Relaxed structures from a DFT study of these cases:
- Ge in place of one Si atom in the top plane of the Si/Ti-terminated C54-TiSi2(131) surface; axes a < b < c
- Ge in place of one Si atom 0.5 Å below the Si/Ti-terminated C54-TiSi2(131) surface; axes a < b < c
- Ge in place of one Si atom 2.8 Å below the Si/Ti-terminated C54-TiSi2(131) surface; axes a < b < c
- Ge in place of one Si atom 4.6 Å below the Si/Ti-terminated C54-TiSi2(131) surface; axes a < b < c

They can include metastable forms, forms that only their symmetry keeps from distorting, and reference structures, such as a clean host or a free molecule. Many lattices were held, and may come from another functional. Learned potentials proposed many of the starting structures, and made any amorphous part.

A slab (1 Ge, 39 Si and 20 Ti atoms), relaxed in rev-vdW-DF2 with the first 18 atoms held:
60
Lattice="8.3057 0 0 -4.139 8.8658 0 0 0 23.3" pbc="T T F"
Si -1.577 3.965 5.5
Si 1.216 3.954 5.54
Ti 3.972 3.96 5.52
Ti -2.25 8.393 5.52
Si 0.507 8.398 5.5
Si 3.299 8.387 5.54
Si 0.493 1.588 6.075
Si 3.285 1.577 6.115
Ti 6.042 1.582 6.095
Ti -0.18 6.015 6.095
Si 2.576 6.021 6.075
Si 5.368 6.01 6.115
Ti -0.194 3.316 7.821
Si 2.562 3.321 7.801
Si 5.355 3.31 7.841
Si -0.868 7.743 7.841
Ti 1.889 7.749 7.821
Si 4.646 7.754 7.801
Si 4.608 0.956 8.324
Si -1.614 5.389 8.324
Ti 1.865 0.94 8.365
Si 7.421 0.932 8.385
Si 1.199 5.364 8.385
Ti 3.948 5.373 8.365
Si 1.183 2.662 10.132
Ti 3.95 2.674 10.103
Si 6.707 2.666 10.097
Ti -2.272 7.106 10.104
Si 0.483 7.1 10.101
Si 3.268 7.095 10.13
Si 0.465 0.303 10.669
Si 3.254 0.298 10.686
Ti 6.008 0.292 10.68
Ti -0.213 4.726 10.682
Si 2.545 4.737 10.665
Si 5.339 4.731 10.685
Ti -0.207 2.024 12.442
Si 2.549 2.036 12.386
Si 5.338 2.005 12.446
Ti 1.877 6.457 12.447
Si 4.636 6.471 12.385
Si -0.882 6.439 12.458
Si -1.641 4.069 12.941
Si 0.442 8.508 12.947
Si 1.207 4.055 13.045
Ti 3.928 4.098 12.956
Ti -2.292 8.533 12.975
Si 3.282 8.496 13.023
Si 0.361 5.847 14.637
Si 1.231 1.408 14.727
Ti 3.94 1.391 14.662
Si 6.576 1.422 14.658
Ti -2.283 5.812 14.663
Si 3.312 5.809 14.726
Ti -0.278 3.434 15.221
Si 2.523 3.493 15.243
Ti 1.824 7.861 15.213
Si 4.552 7.937 15.197
Si 5.243 3.511 15.269
Ge -1.027 7.974 15.461

A slab (1 Ge, 39 Si and 20 Ti atoms), relaxed in rev-vdW-DF2 with the first 18 atoms held:
60
Lattice="8.3057 0 0 -4.139 8.8658 0 0 0 23.3" pbc="T T F"
Si -1.577 3.965 5.5
Si 1.216 3.954 5.54
Ti 3.972 3.96 5.52
Ti -2.25 8.393 5.52
Si 0.507 8.398 5.5
Si 3.299 8.387 5.54
Si 0.493 1.588 6.075
Si 3.285 1.577 6.115
Ti 6.042 1.582 6.095
Ti -0.18 6.015 6.095
Si 2.576 6.021 6.075
Si 5.368 6.01 6.115
Ti -0.194 3.316 7.821
Si 2.562 3.321 7.801
Si 5.355 3.31 7.841
Si -0.868 7.743 7.841
Ti 1.889 7.749 7.821
Si 4.646 7.754 7.801
Si 4.609 0.956 8.325
Si -1.614 5.389 8.323
Ti 1.864 0.939 8.368
Si 7.422 0.931 8.386
Si 1.199 5.365 8.383
Ti 3.947 5.373 8.365
Si 1.181 2.66 10.133
Ti 3.948 2.673 10.104
Si 6.707 2.665 10.098
Ti -2.272 7.109 10.098
Si 0.485 7.1 10.095
Si 3.269 7.094 10.134
Si 0.464 0.303 10.678
Si 3.256 0.297 10.689
Ti 6.011 0.291 10.685
Ti -0.213 4.726 10.678
Si 2.541 4.737 10.662
Si 5.34 4.734 10.681
Si 2.547 2.037 12.384
Si 5.335 2.007 12.447
Si -0.879 6.442 12.444
Ti 1.877 6.456 12.443
Si 4.635 6.479 12.379
Ti -0.212 2.022 12.454
Si -1.642 4.074 12.929
Ti 3.93 4.105 12.941
Si 0.443 8.506 12.942
Si 1.205 4.056 13.041
Ti -2.294 8.531 12.988
Si 3.298 8.489 13.076
Ti -2.276 5.809 14.645
Ti 3.936 1.38 14.664
Si 6.543 1.439 14.657
Si 3.314 5.827 14.713
Si 0.365 5.856 14.668
Ge 1.182 1.374 14.845
Ti -0.309 3.459 15.228
Si 2.581 3.54 15.238
Ti 1.805 7.872 15.228
Si 5.222 3.518 15.276
Si 4.58 7.839 15.302
Si -0.948 7.918 15.27

A slab (1 Ge, 39 Si and 20 Ti atoms), relaxed in rev-vdW-DF2 with the first 18 atoms held:
60
Lattice="8.3057 0 0 -4.139 8.8658 0 0 0 23.3" pbc="T T F"
Si -1.577 3.965 5.5
Si 1.216 3.954 5.54
Ti 3.972 3.96 5.52
Ti -2.25 8.393 5.52
Si 0.507 8.398 5.5
Si 3.299 8.387 5.54
Si 0.493 1.588 6.075
Si 3.285 1.577 6.115
Ti 6.042 1.582 6.095
Ti -0.18 6.015 6.095
Si 2.576 6.021 6.075
Si 5.368 6.01 6.115
Ti -0.194 3.316 7.821
Si 2.562 3.321 7.801
Si 5.355 3.31 7.841
Si -0.868 7.743 7.841
Ti 1.889 7.749 7.821
Si 4.646 7.754 7.801
Si 4.608 0.955 8.326
Si -1.614 5.39 8.326
Ti 1.865 0.94 8.369
Si 7.427 0.927 8.38
Si 1.199 5.364 8.386
Ti 3.948 5.372 8.368
Si 1.184 2.664 10.133
Ti 3.944 2.678 10.096
Si 6.717 2.669 10.072
Ti -2.272 7.109 10.106
Si 0.485 7.099 10.1
Si 3.27 7.092 10.133
Si 0.461 0.307 10.673
Si 3.256 0.301 10.696
Ti 6.015 0.283 10.678
Ti -0.212 4.728 10.687
Si 2.546 4.739 10.672
Si 5.34 4.732 10.695
Si 2.52 2.053 12.391
Si -0.896 6.444 12.447
Si 4.627 6.482 12.393
Ti -0.199 2.03 12.458
Ge 5.337 2.011 12.451
Ti 1.873 6.46 12.45
Si -1.609 4.104 12.958
Ti 3.92 4.118 12.979
Ti -2.299 8.541 12.972
Si 0.422 8.472 12.974
Si 1.204 4.072 13.063
Si 3.281 8.498 13.058
Si 1.23 1.4 14.739
Ti 3.927 1.373 14.682
Ti -2.293 5.814 14.671
Si 3.301 5.839 14.736
Si 0.347 5.863 14.68
Si 6.598 1.412 14.754
Ti -0.272 3.441 15.236
Si -3.699 7.927 15.249
Ti 1.798 7.867 15.241
Si 2.528 3.491 15.258
Si 5.249 3.499 15.285
Si -0.993 7.936 15.297

A slab (1 Ge, 39 Si and 20 Ti atoms), relaxed in rev-vdW-DF2 with the first 18 atoms held:
60
Lattice="8.3057 0 0 -4.139 8.8658 0 0 0 23.3" pbc="T T F"
Si -1.577 3.965 5.5
Si 1.216 3.954 5.54
Ti 3.972 3.96 5.52
Ti -2.25 8.393 5.52
Si 0.507 8.398 5.5
Si 3.299 8.387 5.54
Si 0.493 1.588 6.075
Si 3.285 1.577 6.115
Ti 6.042 1.582 6.095
Ti -0.18 6.015 6.095
Si 2.576 6.021 6.075
Si 5.368 6.01 6.115
Ti -0.194 3.316 7.821
Si 2.562 3.321 7.801
Si 5.355 3.31 7.841
Si -0.868 7.743 7.841
Ti 1.889 7.749 7.821
Si 4.646 7.754 7.801
Si 4.61 0.955 8.326
Si -1.608 5.398 8.306
Ti 1.866 0.938 8.371
Si 7.424 0.926 8.376
Si 1.198 5.364 8.386
Ti 3.94 5.376 8.357
Si 6.738 2.635 10.09
Si 1.184 2.656 10.138
Ti 3.942 2.663 10.105
Ti -2.27 7.121 10.106
Si 0.482 7.098 10.102
Si 3.264 7.094 10.138
Si 0.457 0.303 10.677
Si 3.256 0.299 10.697
Ti 6.005 0.29 10.69
Ti -0.206 4.721 10.691
Si 2.518 4.734 10.673
Ge 5.332 4.734 10.692
Si 2.545 2.047 12.392
Si 4.604 6.5 12.437
Ti -0.209 2.027 12.454
Si 5.339 2.009 12.463
Si -0.888 6.438 12.466
Ti 1.869 6.46 12.458
Si -1.629 4.063 12.986
Ti 3.92 4.105 12.992
Ti -2.297 8.541 12.969
Si 0.437 8.508 12.952
Si 1.205 4.061 13.071
Si 3.272 8.507 13.059
Si 1.225 1.396 14.733
Ti 3.936 1.384 14.669
Si 6.574 1.43 14.69
Ti -2.29 5.814 14.675
Si 0.347 5.86 14.683
Si 3.297 5.833 14.751
Ti 1.799 7.874 15.239
Ti -0.271 3.436 15.252
Si 2.524 3.488 15.266
Si 5.243 3.508 15.299
Si -3.692 7.927 15.256
Si -0.989 7.945 15.284
